Relaxed surfaces of W3CaLi4O12 (P2/c)

Miller indices refer to the conventional cell with roughly a = 15.2 Å, b = 5.9 Å, c = 5.0 Å, beta = 104.2°. A slab's termination, or an adsorbate's site, needn't be the most stable one. Unless it was free, the lattice is the bulk crystal's, which may come from another functional.

A (110) slab (6 Ca, 24 Li, 72 O and 18 W atoms), relaxed in PBEsol:
120
Lattice="5.0119 0 0 -1.2253 15.8569 0 0 0 32.6145" pbc="T T F"
O 0.057 8.765 7.667
O 1.626 6.497 8.176
Li 3.84 10.123 8.425
O 1.687 14.143 8.49
W 0.922 7.927 8.935
O 2.404 9.09 9.135
O 4.608 3.6 9.208
O 3.134 11.855 9.231
Li 0.465 15.52 9.319
Ca 3.132 5.384 9.516
O -0.493 7.088 9.935
W 2.482 13.402 9.852
Li 1.589 10.667 10.027
O -1.007 14.499 10.002
O 1.059 1.425 10.127
O -0.122 9.519 10.247
W 0.339 2.971 10.671
O 1.821 4.131 10.843
O 2.014 7.293 10.769
O 1.011 12.497 10.772
Li 4.467 0.239 10.918
W 3.4 8.59 10.993
O 1.513 14.942 11.033
Li -0.653 11.213 11.228
O 3.9 2.086 11.584
O 2.636 10.089 11.586
O 4.337 4.526 11.715
O 3.531 12.889 11.868
W 0.02 14.036 11.895
Li 2.235 0.841 12.068
Ca 0.618 6.356 12.327
O 3.954 7.866 12.533
Li 1.879 11.756 12.501
O -0.657 15.596 12.45
O 1.408 2.565 12.72
W 2.906 3.722 12.714
O 0.098 10.696 13.042
Li 4.789 1.406 13.34
O 2.347 5.288 13.349
O 0.733 13.354 13.366
O 1.405 8.365 13.77
O 3.069 0.329 13.867
Li 4.016 12.295 13.904
O 3.682 3.015 14.142
W 0.833 9.904 14.452
O 2.345 11.095 14.459
O -0.113 5.804 14.643
Ca 3.19 7.313 14.744
Li 1.938 1.967 14.75
O 3.222 13.931 14.792
Li 1.499 12.814 15.163
W 2.533 15.47 15.338
O 0.262 0.786 15.36
O -0.64 9.162 15.402
O -0.172 11.567 15.62
O 1.199 3.605 15.685
Li 4.442 2.503 16.022
W 0.463 5.14 16.195
O 1.016 14.638 16.18
O 1.857 9.514 16.255
O 2.771 1.219 16.434
O 1.93 6.343 16.36
W 3.324 10.717 16.42
Li -0.655 13.354 16.592
O 2.588 12.252 16.929
O 3.959 4.29 16.995
O 4.427 6.695 17.213
W 1.254 0.387 17.277
O 3.525 15.071 17.254
Li 2.288 3.043 17.451
O 0.565 1.926 17.822
Ca 0.596 8.544 17.87
Li 1.848 13.89 17.864
O 3.899 10.053 17.972
O 1.442 4.762 18.156
W 2.954 5.953 18.163
O 0.105 12.842 18.472
Li -0.229 3.562 18.71
O 0.718 15.528 18.747
O 2.381 7.492 18.844
O 3.054 2.503 19.248
O 1.439 10.569 19.265
Li -1.002 14.451 19.275
O 3.688 5.161 19.573
W 0.88 12.135 19.9
O 2.378 13.292 19.895
Li 1.907 4.101 20.113
O -0.167 7.991 20.082
O 4.443 0.261 20.164
Ca 3.169 9.501 20.287
Li 1.551 15.016 20.547
W 3.767 1.821 20.719
O 0.256 2.968 20.746
O -0.55 11.331 20.9
O 1.151 5.768 21.029
O -0.113 13.771 21.03
Li 4.44 4.644 21.386
O 2.274 0.915 21.581
W 0.386 7.267 21.621
Li -0.68 15.618 21.697
O 2.776 3.36 21.842
O 1.773 8.564 21.845
O 1.965 11.725 21.771
W 3.448 12.886 21.944
O 3.908 6.338 22.367
O 2.728 14.432 22.488
O 4.794 1.358 22.612
Li 2.197 5.19 22.587
O 4.279 8.769 22.68
W 1.304 2.455 22.762
Ca 0.655 10.473 23.098
Li 3.322 0.337 23.296
O 0.652 4.002 23.383
O -0.821 12.257 23.407
O 1.383 6.766 23.48
W 2.864 7.929 23.679
O 2.099 1.714 24.124
Li -0.053 5.733 24.189
O 2.161 9.36 24.438
O 3.73 7.092 24.948

A (211) slab (8 Ca, 32 Li, 96 O and 24 W atoms), relaxed in PBEsol:
160
Lattice="7.7085 0 0 1.2709 18.0898 0 0 0 27.5999" pbc="T T F"
O 5.319 15.568 7.357
Li 1.234 1.373 7.708
O 2.6 2.772 7.656
O 1.468 8.356 7.683
Li 7.675 7.063 7.839
O 7.422 2.371 8.233
O 6.202 8.203 8.233
O 1.83 17.398 8.171
O 6.893 5.178 8.342
O 2.581 14.596 8.344
O 5.643 11.013 8.409
O 7.622 14.589 8.619
Li 6.795 0.571 8.89
W 1.374 15.778 8.863
O 4.978 2.17 9.041
W 6.353 3.572 9.021
Li 5.448 6.452 9.033
W 5.779 15.575 9.003
W 5.174 9.383 9.09
O 3.348 10.224 9.076
Ca 3.644 12.519 9.103
O 4.512 4.546 9.224
O 3.83 7.902 9.221
Ca 7.383 12.348 9.202
O 7.096 16.953 9.167
W 3.166 3.06 9.28
W 1.988 8.784 9.291
Li 4.301 0.303 9.601
O 5.364 13.792 9.617
Li 3.001 6.003 9.71
O 0.811 10.119 9.708
O 4.513 16.602 9.78
O 1.989 4.28 9.907
O 2.595 1.417 9.995
O 1.356 7.192 10.079
Li 2.872 17.762 10.152
Li 8.074 5.434 10.283
O 1.835 12.919 10.512
O 1.667 16.03 10.584
O 6.877 3.734 10.691
O 5.792 9.531 10.744
O 7.373 0.702 10.769
O 6.179 6.444 10.895
Li 7.449 17.089 11.147
Li 4.864 4.795 11.323
O 6.892 12.362 11.365
O 6.364 15.264 11.397
O 4.526 0.243 11.545
O 3.828 3.042 11.545
O 2.5 8.86 11.546
O 3.298 6.063 11.636
O 4.227 12.255 11.575
W 5.653 13.596 11.814
Li 4.811 16.547 11.842
Ca 7.946 10.235 11.947
W 3.237 1.343 12.113
Li 2.307 4.275 12.06
O 3.762 14.571 12.144
W 2.414 13.174 12.184
O 3.179 18.028 12.153
O 0.733 5.715 12.324
W 2.039 7.18 12.253
Ca 4.292 10.078 12.395
W 7.745 0.954 12.484
O 1.355 2.361 12.46
Li 2.238 16.104 12.471
Li 7.464 3.821 12.64
W 6.548 6.722 12.605
O 7.913 8.064 12.606
O 1.971 11.472 12.854
O 1.181 14.261 12.856
O 5.276 7.907 13.035
O 8.38 17.314 13.011
O 6.465 2.056 13.057
O 5.889 5.042 13.206
Li 7.247 15.453 13.203
Li 4.828 3.251 13.449
O 5.947 13.718 13.55
O 6.41 10.654 13.667
O 3.626 1.591 13.822
O 5.353 16.499 13.778
O 2.569 7.436 13.933
O 3.033 4.371 14.05
Li 4.151 14.839 14.151
Li 1.733 2.637 14.397
O 3.09 13.047 14.393
O 2.514 16.034 14.543
O 0.599 0.775 14.589
O 3.704 10.183 14.565
O 7.799 3.829 14.744
O 7.008 6.618 14.746
O 1.066 10.025 14.994
W 2.431 11.368 14.995
Li 1.515 14.268 14.96
Li 6.741 1.986 15.129
O 7.624 15.729 15.14
W 1.234 17.136 15.116
Ca 4.688 8.012 15.205
W 6.94 10.91 15.347
O 8.246 12.375 15.276
O 5.8 0.062 15.447
W 6.566 4.916 15.416
O 5.217 3.519 15.456
Li 6.672 13.815 15.54
W 5.742 16.747 15.487
Ca 1.034 7.855 15.653
Li 4.169 1.543 15.758
W 3.326 4.494 15.786
O 4.752 5.835 16.024
O 5.681 12.027 15.964
O 6.48 9.23 16.054
O 5.152 15.048 16.054
O 4.454 17.847 16.055
O 2.615 2.826 16.203
O 2.088 5.727 16.235
Li 4.115 13.295 16.277
Li 1.53 1.001 16.453
O 2.8 11.646 16.705
O 1.606 17.387 16.831
O 3.188 8.558 16.856
O 2.102 14.355 16.909
O 7.313 2.06 17.016
O 7.145 5.171 17.088
Li 0.905 12.656 17.317
Li 6.108 0.328 17.448
O 7.623 10.898 17.521
O 6.384 16.673 17.605
O 6.991 13.81 17.693
O 4.466 1.488 17.82
O 8.168 7.97 17.892
Li 5.979 12.087 17.89
O 3.615 4.298 17.983
Li 4.679 17.786 17.998
W 6.992 9.305 18.308
W 5.814 15.029 18.32
O 1.884 1.136 18.432
Ca 1.597 5.742 18.398
O 5.149 10.188 18.378
O 4.467 13.544 18.376
Ca 5.335 5.571 18.497
O 5.631 7.865 18.524
W 3.805 8.707 18.51
W 3.2 2.515 18.597
Li 3.531 11.638 18.567
W 2.626 14.518 18.579
O 4.002 15.92 18.558
W 7.605 2.312 18.737
Li 2.185 17.519 18.71
O 1.357 3.501 18.981
O 3.337 7.077 19.19
O 6.399 3.494 19.256
O 2.087 12.912 19.258
O 7.149 0.691 19.429
O 2.778 9.887 19.367
O 1.558 15.719 19.367
Li 1.304 11.027 19.761
O 7.511 9.733 19.917
O 6.379 15.317 19.944
Li 7.745 16.717 19.892
O 3.661 2.522 20.243

A (20-1) slab (6 Ca, 24 Li, 72 O and 18 W atoms), relaxed in PBEsol:
120
Lattice="5.8567 0 0 0 16.0014 0 0 0 29.9271" pbc="T T F"
O 3.126 11.024 7.28
O 1.156 13.481 7.691
O 0.441 10.734 7.92
W 1.797 11.835 8.129
Li 5.372 14.383 8.119
O 0.011 0.46 8.214
Li 2.352 14.839 8.446
O 3.035 7.469 8.622
O 3.639 13.405 8.655
O 4.133 3.036 8.814
Ca 4.424 9.665 8.775
O 3.347 0.36 9.161
Li 5.582 4.3 9.191
W 4.787 1.385 9.269
Li 2.402 3.709 9.365
O 1.047 5.72 9.581
O 0.707 2.746 9.694
O 0.565 8.537 9.837
W 1.863 7.302 9.933
O 2.23 11.642 9.905
O 4.974 11.427 10.243
W 4.005 12.936 10.399
O 5.197 14.219 10.639
O 3.195 8.831 10.738
O 2.371 14.216 10.975
Li 0.765 15.496 11.024
O 5.218 1.064 11.06
Li 3.532 15.784 11.206
Ca 1.075 10.352 11.324
O 2.09 1.073 11.476
W 1.068 2.53 11.519
O 2.257 3.849 11.537
O 2.287 6.754 11.722
Li 0.642 5.517 11.847
O 5.359 3.844 11.972
Li 3.62 5.203 11.969
O 4.923 6.794 12.114
O 3.485 12.497 12.231
W 3.862 8.223 12.403
O 5.093 9.498 12.573
O 0.763 12.32 12.619
W 1.917 13.667 12.783
O 0.864 15.109 12.97
O 2.336 9.503 13.054
Li 5.215 0.466 13.2
O 3.573 15.183 13.307
O 0.575 2.089 13.357
Li 2.213 0.676 13.451
O 3.71 2.059 13.667
W 4.854 3.405 13.809
Ca 4.678 11.438 13.78
O 3.779 4.84 13.892
Li 2.239 6.108 14.24
O 3.477 7.702 14.217
O 0.611 4.788 14.301
Li 5.133 6.392 14.31
O 0.762 7.671 14.628
O 2.47 13.367 14.563
W 1.82 9.088 14.838
O 5.194 13.378 14.943
O 0.663 10.438 14.984
W 4.037 14.728 15.089
O 5.095 0.144 15.299
O 3.387 10.449 15.364
Li 0.723 1.422 15.617
O 5.246 3.026 15.626
O 2.38 0.113 15.71
Li 3.618 1.707 15.687
O 2.078 2.974 16.035
W 1.003 4.409 16.119
Ca 1.179 12.378 16.147
O 2.147 5.756 16.26
Li 3.644 7.138 16.476
O 5.281 5.726 16.57
O 2.284 8.633 16.621
Li 0.642 7.348 16.727
O 3.521 14.313 16.873
O 4.993 8.707 16.957
W 3.94 10.149 17.145
O 5.094 11.496 17.308
O 0.763 14.318 17.354
W 1.994 15.593 17.524
O 2.371 11.319 17.696
O 0.934 1.021 17.813
Li 2.237 2.612 17.958
O 0.497 3.97 17.955
Li 5.215 2.298 18.08
O 3.57 1.06 18.205
O 3.599 3.966 18.391
W 4.789 5.284 18.409
O 3.767 6.741 18.451
Ca 4.782 13.464 18.603
Li 2.324 8.032 18.721
O 0.639 6.751 18.867
Li 5.092 8.32 18.903
O 3.485 9.6 18.952
O 2.662 14.985 19.189
O 0.659 9.597 19.288
W 1.852 10.88 19.528
O 0.883 12.389 19.684
W 3.994 0.512 19.994
O 3.627 12.174 20.022
O 5.292 15.279 20.09
O 5.15 5.069 20.233
O 4.81 2.094 20.346
Li 3.455 4.106 20.562
Li 0.275 3.515 20.736
W 1.07 6.429 20.658
O 2.51 7.454 20.766
O 1.723 4.779 21.113
Ca 1.433 14.151 21.152
O 2.822 0.345 21.305
O 2.218 10.411 21.272
Li 3.505 8.977 21.482
O 5.846 7.355 21.713
Li 0.484 9.433 21.808
W 4.06 11.981 21.798
O 5.416 13.082 22.007
O 4.701 10.335 22.236
O 2.731 12.792 22.647

A (20-1) slab (10 Ca, 40 Li, 120 O and 30 W atoms), relaxed in PBEsol:
200
Lattice="5.8567 0 0 0 16.0014 0 0 0 39.1582" pbc="T T F"
O 3.123 11.002 7.238
O 1.153 13.455 7.69
O 0.439 10.695 7.884
W 1.793 11.799 8.097
Li 5.373 14.374 8.104
O 5.853 0.481 8.234
Li 2.354 14.802 8.485
O 3.653 13.376 8.621
O 3.071 7.479 8.659
O 4.114 3.048 8.848
Ca 4.42 9.65 8.76
O 3.335 0.358 9.174
Li 5.574 4.309 9.224
W 4.766 1.394 9.291
Li 2.372 3.76 9.383
O 1.106 5.694 9.569
O 0.692 2.758 9.727
O 0.573 8.506 9.843
O 2.25 11.591 9.864
W 1.882 7.286 9.954
O 5.001 11.408 10.209
W 4.017 12.906 10.362
O 5.191 14.203 10.614
O 3.189 8.836 10.774
O 2.354 14.189 10.913
Li 0.747 15.504 10.994
O 5.204 1.062 11.08
Li 3.516 15.762 11.195
Ca 1.098 10.334 11.32
O 2.082 1.075 11.486
W 1.064 2.534 11.544
O 2.251 3.853 11.576
O 2.289 6.754 11.753
O 5.353 3.857 12.004
Li 3.622 5.206 11.994
Li 0.659 5.514 11.976
O 4.93 6.798 12.135
O 3.465 12.457 12.176
W 3.876 8.227 12.428
O 5.113 9.497 12.586
O 0.731 12.302 12.574
W 1.895 13.643 12.713
O 0.856 15.088 12.93
O 2.359 9.538 13.091
Li 5.199 0.477 13.156
O 3.577 15.148 13.223
O 0.573 2.096 13.384
Li 2.224 0.657 13.458
O 3.72 2.08 13.679
W 4.847 3.436 13.835
Ca 4.646 11.438 13.771
O 3.766 4.861 13.922
O 3.493 7.725 14.246
O 0.6 4.836 14.316
Li 2.246 6.149 14.271
Li 5.137 6.415 14.402
O 2.472 13.322 14.483
O 0.794 7.702 14.684
W 1.846 9.126 14.869
O 5.174 13.366 14.931
O 0.671 10.458 14.995
W 4.006 14.717 15.014
O 5.057 0.132 15.228
Li 0.702 1.485 15.445
O 3.403 10.454 15.41
O 2.318 0.103 15.504
Li 3.604 1.672 15.733
O 5.264 3.06 15.657
O 2.125 3.031 15.976
W 1.043 4.431 16.132
Ca 1.207 12.406 16.113
O 2.155 5.808 16.276
O 5.279 5.783 16.611
Li 3.619 7.142 16.557
O 2.31 8.684 16.687
Li 0.684 7.353 16.793
O 3.407 14.328 16.786
O 5.027 8.676 17.025
W 3.966 10.093 17.193
O 5.134 11.439 17.28
O 0.697 14.342 17.253
W 1.878 15.678 17.323
O 0.832 1.102 17.509
Li 5.175 2.443 17.745
O 2.431 11.435 17.741
O 3.555 1.078 17.814
Li 2.246 2.638 18.027
O 0.587 4.015 17.955
O 3.723 3.987 18.277
W 4.819 5.373 18.432
Ca 4.631 13.38 18.427
O 3.723 6.763 18.58
Li 2.242 8.109 18.825
O 0.584 6.75 18.906
O 3.531 9.672 19.022
Li 5.154 8.312 19.108
O 2.457 15.304 19.096
O 0.806 9.647 19.343
W 1.866 11.06 19.522
W 3.99 0.662 19.636
O 0.696 12.407 19.594
O 5.16 15.316 19.565
O 5.051 2.075 19.815
O 2.325 2.05 20.136
Li 0.703 3.41 20.05
O 3.4 12.419 20.062
Li 3.615 3.613 20.333
O 5.273 4.972 20.252
O 2.134 4.958 20.579
W 1.038 6.349 20.726
Ca 1.225 14.344 20.731
O 2.134 7.735 20.881
Li 3.61 9.084 21.131
O 5.27 7.707 21.203
O 2.302 10.644 21.344
O 3.426 0.287 21.417
Li 0.681 9.279 21.414
O 5.024 10.619 21.649
W 3.978 12.045 21.835
O 0.723 0.282 21.878
O 5.16 13.381 21.905
W 1.89 1.628 21.965
O 0.829 3.046 22.133
Li 5.173 4.369 22.365
O 2.45 13.395 22.373
O 3.546 3.038 22.472
O 0.578 5.938 22.547
Li 2.238 4.579 22.601
O 3.701 5.914 22.882
W 4.814 7.291 23.026
Ca 4.65 15.318 23.045
O 3.731 8.691 23.182
Li 2.252 10.05 23.425
O 0.593 8.662 23.501
O 2.453 1.268 23.748
Li 5.155 10.237 23.713
O 3.539 11.619 23.654
O 0.8 11.59 23.931
W 1.851 13.007 24.144
O 5.186 1.264 24.163
O 0.682 14.357 24.228
W 4.011 2.596 24.29
O 5.063 4.02 24.474
O 3.385 14.401 24.675
Li 0.719 5.307 24.756
O 5.257 6.886 24.842
O 2.363 3.997 24.912
Li 3.611 5.572 24.887
O 2.091 6.86 25.236
W 1.01 8.286 25.323
Ca 1.211 0.284 25.387
O 2.137 9.641 25.48
Li 3.633 11.065 25.7
O 5.283 9.625 25.774
O 2.28 12.576 25.935
Li 0.658 11.244 26.002
O 3.498 2.184 26.067
O 5 12.636 26.228
W 3.962 14.08 26.445
O 0.744 2.225 26.572
O 5.126 15.421 26.585
W 1.981 3.495 26.73
O 0.927 4.924 27.023
O 2.391 15.266 26.983
Li 5.197 6.208 27.182
Li 2.235 6.515 27.164
O 0.504 7.865 27.155
O 3.568 4.968 27.405
O 3.606 7.869 27.583
W 4.792 9.188 27.614
O 3.775 10.647 27.672
Ca 4.759 1.388 27.838
Li 2.341 11.961 27.963
O 0.652 10.66 28.078
Li 5.11 12.219 28.164
O 3.503 13.535 28.245
O 2.667 2.886 28.385
O 0.666 13.521 28.544
W 1.84 14.818 28.796
O 0.856 0.314 28.949
W 3.975 4.436 29.204
O 3.607 0.131 29.294
O 5.284 3.216 29.315
O 5.164 8.964 29.431
O 4.751 6.028 29.589
Li 3.484 7.962 29.775
Li 0.283 7.413 29.934
W 1.091 10.328 29.867
O 2.522 11.364 29.984
O 1.743 8.674 30.31
Ca 1.437 2.072 30.398
O 2.786 4.243 30.499
O 2.204 14.348 30.537
Li 3.503 12.921 30.673
O 0.003 11.241 30.924
Li 0.484 13.35 31.054
W 4.064 15.924 31.061
O 5.417 1.027 31.274
O 4.704 14.269 31.468
O 2.734 0.72 31.921

A (100) slab (2 Ca, 8 Li, 24 O and 6 W atoms), relaxed in PBEsol with the first 16 atoms held:
40
Lattice="5.0119 0 0 0 5.8567 0 0 0 29.7028" pbc="T T F"
Li 3.061 0.69 12.31
Li 0.202 2.249 12.257
Li 2.708 3.608 12.257
Li 0.555 5.167 12.31
O 1.291 0.824 13.465
O 3.797 5.033 13.465
O 3.539 2.304 13.608
O 1.033 3.553 13.608
W 2.023 1.868 14.7
W 4.529 3.989 14.7
O 0.553 2.464 15.75
O 3.059 3.393 15.75
O 2.601 0.683 15.901
O 0.095 5.174 15.901
Ca 4.372 1.251 17.251
Ca 1.866 4.605 17.251
Li 2.807 2.132 8.012
Li 0.301 3.725 8.012
O 0.888 2.099 8.505
O 3.394 3.757 8.505
O 2.9 0.571 8.912
O 0.394 5.286 8.912
W 1.297 0.99 9.864
W 3.803 4.867 9.864
O 4.746 0.604 10.955
O 2.24 5.252 10.955
O 1.919 2.113 11.104
O 4.425 3.743 11.104
O 1.15 0.717 18.605
O 3.655 5.14 18.605
O 3.158 2.435 18.759
O 0.652 3.422 18.759
W 1.636 1.933 19.832
W 4.142 3.923 19.832
O 0.01 2.318 20.773
O 2.516 3.539 20.773
O 2.065 0.866 21.225
O 4.571 4.991 21.225
Li 0.141 0.778 21.707
Li 2.647 5.079 21.707

A (40-1) slab (8 Ca, 32 Li, 96 O and 24 W atoms), relaxed in PBEsol:
160
Lattice="5.8567 0 0 0 21.9447 0 0 0 28.9967" pbc="T T F"
O 4.914 17.664 7.138
Li 1.002 17.499 7.35
O 3.987 3.539 7.58
O 4.772 11.061 7.871
O 2.342 16.009 7.889
Li 2.129 2.786 8.116
O 2.449 18.602 8.101
W 3.885 16.859 8.33
O 0.317 1.405 8.375
O 0.594 4.059 8.575
O 2.616 8.861 8.625
Ca 4.443 13.184 8.597
O 4.969 15.449 8.693
W 4.877 2.609 8.784
O 2.543 11.711 8.87
W 3.977 9.953 9.03
O 3.487 1.481 9.126
Li 1.058 7.809 9.101
Li 5.206 21.621 9.155
O 5.243 8.716 9.285
Li 2.231 0.088 9.516
Li 3.798 7.082 9.515
O 0.92 20.49 9.465
O 2.093 6.099 9.732
W 2.004 19.134 9.801
O 3.593 20.579 9.83
O 0.483 13.216 9.944
O 3.726 17.622 9.984
Ca 1.115 15.47 10.117
W 1.012 4.787 10.215
O 5.26 5.993 10.229
O 0.881 17.784 10.238
O 3.196 13.709 10.384
W 1.792 12.117 10.475
O 5.117 3.168 10.556
O 2.074 3.426 10.762
O 3.753 10.534 10.774
O 0.925 10.639 10.946
Li 0.616 1.761 11.12
Li 3.5 2.028 11.136
O 5.03 0.355 11.233
Li 2.322 9.055 11.381
Li 5.291 9.324 11.405
O 3.807 7.768 11.527
O 2.273 0.475 11.575
O 5.084 15.263 11.646
O 2.564 19.399 11.667
W 4.016 20.904 11.679
O 0.649 7.886 11.946
Ca 4.672 17.518 11.988
W 4.884 6.447 12.072
O 2.347 15.487 12.1
O 5.269 19.714 12.118
O 0.598 5.07 12.16
W 3.894 14.031 12.163
O 2.268 12.524 12.307
O 3.731 5.176 12.531
O 4.967 12.666 12.54
Li 5.155 3.575 12.609
Li 2.225 3.882 12.716
Li 3.638 11.038 12.772
O 0.822 2.219 13.02
Li 0.717 11.287 13.024
O 3.547 2.317 13.277
O 2.175 9.649 13.259
W 1.886 0.848 13.408
O 0.663 17.147 13.422
O 3.397 21.269 13.436
O 5.309 9.788 13.476
Ca 1.328 19.359 13.58
W 1.074 8.335 13.737
O 3.351 17.371 13.815
O 5.293 6.881 13.902
W 1.835 15.886 13.89
O 0.708 21.554 13.912
O 3.514 14.423 13.98
O 2.149 7.007 14.224
Li 0.724 5.369 14.348
O 0.784 14.521 14.313
Li 3.631 5.69 14.517
Li 2.226 12.88 14.48
Li 5.133 13.2 14.648
O 5.073 4.048 14.683
O 3.708 11.563 14.772
O 2.343 4.146 15.017
W 4.022 2.684 15.106
O 0.564 11.688 15.094
O 5.149 18.961 15.084
O 2.505 1.199 15.182
W 4.783 10.235 15.259
Ca 4.529 21.155 15.417
O 0.548 8.782 15.52
O 5.194 1.422 15.575
W 3.971 17.722 15.589
O 2.46 19.245 15.561
O 3.681 8.92 15.738
O 2.31 16.253 15.72
Li 5.139 7.283 15.972
O 5.035 16.351 15.977
Li 2.219 7.532 16.225
Li 3.632 14.688 16.281
Li 0.701 14.995 16.388
O 0.889 5.903 16.457
O 2.126 13.393 16.466
O 3.589 6.046 16.69
W 1.962 4.538 16.834
O 5.258 13.5 16.837
O 3.509 3.082 16.897
W 0.972 12.123 16.925
O 0.588 20.8 16.879
Ca 1.185 1.051 17.008
O 5.208 10.683 17.05
W 1.841 19.61 17.317
O 3.293 21.115 17.33
O 0.772 3.306 17.351
O 3.584 18.095 17.422
O 2.049 10.801 17.47
Li 0.566 9.246 17.591
Li 3.534 9.514 17.616
O 0.827 18.214 17.764
Li 2.357 16.541 17.861
Li 5.24 16.808 17.877
O 4.932 7.93 18.05
O 2.103 8.035 18.223
O 3.783 15.143 18.235
O 0.739 15.402 18.441
W 4.065 6.452 18.522
O 2.66 4.861 18.612
O 4.975 0.785 18.759
O 0.597 12.577 18.768
W 4.845 13.783 18.782
Ca 4.742 3.099 18.88
O 2.13 0.947 19.013
O 5.374 5.354 19.053
O 2.264 19.935 19.167
W 3.853 21.381 19.196
O 3.763 12.47 19.265
Li 2.058 11.487 19.481
Li 3.625 18.481 19.481
O 4.937 20.024 19.532
O 0.613 9.853 19.711
Li 0.651 18.893 19.841
Li 4.799 10.76 19.896
O 2.37 17.089 19.871
W 1.88 8.616 19.966
O 3.314 6.859 20.127
W 0.98 15.96 20.212
O 0.888 3.121 20.304
Ca 1.414 5.385 20.4
O 3.241 9.709 20.372
O 5.262 14.511 20.422
O 5.54 17.164 20.622
W 1.972 1.71 20.667
Li 3.728 15.783 20.881
O 3.407 21.912 20.895
O 3.515 2.56 21.107
O 1.085 7.509 21.126
O 1.87 15.031 21.417
Li 4.854 1.071 21.646
O 0.943 0.905 21.859

A (10-1) slab (6 Ca, 24 Li, 72 O and 18 W atoms), relaxed in PBEsol:
120
Lattice="5.8567 0 0 0 14.7866 0 0 0 31.4452" pbc="T T F"
O 2.36 10.377 7.677
O 0.388 0.529 8.156
O 0.063 8.845 8.346
Li 3.14 12.009 8.281
Li 5.711 2.268 8.623
O 2.961 5.616 8.598
O 2.491 13.671 8.938
W 1.328 9.892 9.012
O 0.805 3.842 9.105
Ca 4.416 7.445 9.39
W 1.375 0.114 9.555
O 0.669 11.4 9.689
W 1.786 5.129 9.832
O 2.297 1.549 10.035
O 0.573 6.431 10.117
O 3.61 11.311 10.058
O 2.375 8.992 10.261
O 5.363 1.406 10.478
Li 5.143 12.547 10.506
Li 2.182 12.503 10.682
Li 3.643 2.627 10.892
O 3.203 6.359 11.021
O 5.126 9.012 10.986
O 0.642 13.933 11.014
Li 0.762 2.785 11.069
O 2.293 4.093 11.357
O 3.808 13.898 11.418
W 3.986 10.288 11.522
O 4.963 4.018 11.652
Ca 1.321 7.732 11.922
W 4.883 0.416 11.986
O 5.061 11.459 12.294
W 3.944 5.288 12.388
O 2.299 11.41 12.449
O 3.75 1.627 12.625
O 0.63 1.509 12.902
O 5.201 6.458 12.852
Li 0.742 12.767 12.887
O 3.252 9.225 12.959
Li 3.63 12.851 13.177
Li 2.245 2.811 13.315
O 2.476 6.406 13.441
Li 5.169 2.93 13.597
O 0.607 9.215 13.556
O 5.356 14.176 13.573
O 2.192 14.055 13.903
O 3.535 4.262 13.955
W 1.847 10.397 14.027
O 0.813 4.123 14.227
Ca 4.491 7.947 14.448
W 1.073 0.509 14.498
O 0.867 11.719 14.704
W 1.827 5.406 14.918
O 3.584 11.59 14.949
O 2.129 1.812 15.094
Li 5.18 12.955 15.336
O 5.267 1.685 15.369
O 0.621 6.622 15.393
O 2.518 9.447 15.521
Li 2.267 12.982 15.678
Li 3.59 3.051 15.767
O 3.339 6.586 15.924
Li 0.676 3.078 16.109
O 5.235 9.41 16.052
O 0.59 14.348 16.077
O 3.727 14.22 16.351
O 2.273 4.443 16.496
W 4.029 10.626 16.527
O 4.99 4.313 16.741
W 4.784 0.737 16.947
Ca 1.366 8.086 16.997
O 5.043 11.91 17.218
W 4.01 5.636 17.418
O 3.665 1.977 17.542
O 2.322 11.771 17.49
Li 0.688 13.102 17.848
O 0.501 1.857 17.872
O 5.249 6.818 17.889
O 3.381 9.627 18.004
Li 3.612 13.222 18.13
Li 2.227 3.181 18.268
O 2.605 6.808 18.486
O 5.227 14.524 18.543
Li 5.115 3.265 18.558
O 0.656 9.574 18.593
O 2.107 14.406 18.82
O 3.557 4.622 18.996
W 1.913 10.745 19.057
O 0.796 4.574 19.151
W 0.974 0.83 19.459
Ca 4.536 8.301 19.523
O 0.894 12.014 19.793
W 1.871 5.744 19.923
O 2.049 2.134 20.027
O 3.564 11.94 20.088
O 5.215 2.1 20.432
O 2.654 9.674 20.424
Li 5.095 13.248 20.376
O 0.731 7.02 20.459
Li 2.213 13.406 20.553
Li 3.675 3.529 20.763
Li 0.714 3.485 20.939
O 0.493 14.627 20.967
O 3.482 7.041 21.184
O 5.283 9.602 21.328
O 2.246 4.721 21.387
O 3.56 14.483 21.41
W 4.07 10.903 21.613
O 5.187 4.633 21.757
W 4.482 1.132 21.89
Ca 1.441 8.588 22.055
O 5.051 12.191 22.341
W 4.528 6.141 22.433
O 3.366 2.361 22.508
O 2.896 10.416 22.847
Li 0.146 13.765 22.822
O 5.793 7.187 23.099
Li 2.716 4.023 23.164
O 5.468 0.717 23.29
O 3.497 5.655 23.768
